Relaxed structures from a DFT study of gaseous Si(OEt)3; name: triethoxosilicon

They can include metastable forms and fragments. An ion may have rearranged or come apart. Learned potentials proposed many of the starting structures.

The neutral form of Si(OEt)3 (6 C, 15 H, 3 O and 1 Si atoms, doublet), relaxed in ωB97X-D3(BJ):
25
pbc="F F F"
Si 0.04 -0.323 -0.955
C 3.227 1.696 0.342
C 2.116 1.406 -0.65
O 1.344 0.301 -0.177
H 2.808 1.941 1.329
H 3.885 0.82 0.453
H 3.835 2.548 -0.001
H 1.459 2.284 -0.769
H 2.537 1.168 -1.643
C -3.316 0.803 -0.556
C -2.347 0.723 -1.723
O -1.001 0.903 -1.278
H -4.354 0.706 -0.913
H -3.215 1.77 -0.039
H -3.113 -0.001 0.166
H -2.553 1.516 -2.46
H -2.451 -0.245 -2.245
C 0.353 -2.083 2.117
C -0.033 -2.473 0.701
O -0.702 -1.396 0.042
H -0.539 -1.785 2.69
H 0.83 -2.932 2.633
H 1.056 -1.237 2.104
H -0.725 -3.331 0.705
H 0.862 -2.776 0.127

The cation of Si(OEt)3 (6 C, 15 H, 3 O and 1 Si atoms, charge +1, singlet), relaxed in ωB97X-D3(BJ):
25
pbc="F F F"
Si -0.049 0.071 0.222
C 2.466 1.71 -1.374
C 2.199 1.675 0.113
O 1.445 0.465 0.47
H 3.028 0.821 -1.697
H 1.528 1.78 -1.948
H 3.069 2.6 -1.613
H 3.122 1.606 0.703
H 1.618 2.543 0.456
C -2.565 0.218 -2.098
C -2.446 0.99 -0.805
O -1.034 1.109 -0.411
H -3.623 0.178 -2.4
H -2.213 -0.82 -1.98
H -1.998 0.706 -2.905
H -2.985 0.508 0.023
H -2.791 2.027 -0.902
C 0.256 -2.151 2.783
C 0.104 -2.464 1.313
O -0.561 -1.353 0.617
H -0.722 -1.96 3.249
H 0.715 -3.012 3.292
H 0.913 -1.281 2.941
H -0.548 -3.328 1.133
H 1.071 -2.636 0.818

The anion of Si(OEt)3 (6 C, 15 H, 3 O and 1 Si atoms, charge -1, singlet), relaxed in ωB97X-D3(BJ):
25
pbc="F F F"
Si 1.187 0.508 0.808
C -0.371 2.759 -1.417
C 0.873 1.876 -1.527
O 0.707 0.647 -0.88
H -0.579 2.982 -0.358
H -1.249 2.237 -1.831
H -0.236 3.711 -1.963
H 1.098 1.691 -2.599
H 1.744 2.428 -1.109
C -1.987 -0.548 2.336
C -1.518 0.441 1.272
O -0.265 0.992 1.6
H -1.27 -1.38 2.399
H -2.04 -0.057 3.322
H -2.987 -0.952 2.091
H -1.48 -0.064 0.289
H -2.256 1.266 1.182
C 0.978 -2.599 -1.086
C 1.71 -2.068 0.145
O 0.902 -1.208 0.898
H 0.687 -1.754 -1.728
H 1.617 -3.294 -1.663
H 0.063 -3.135 -0.784
H 2.643 -1.559 -0.18
H 2.026 -2.921 0.783
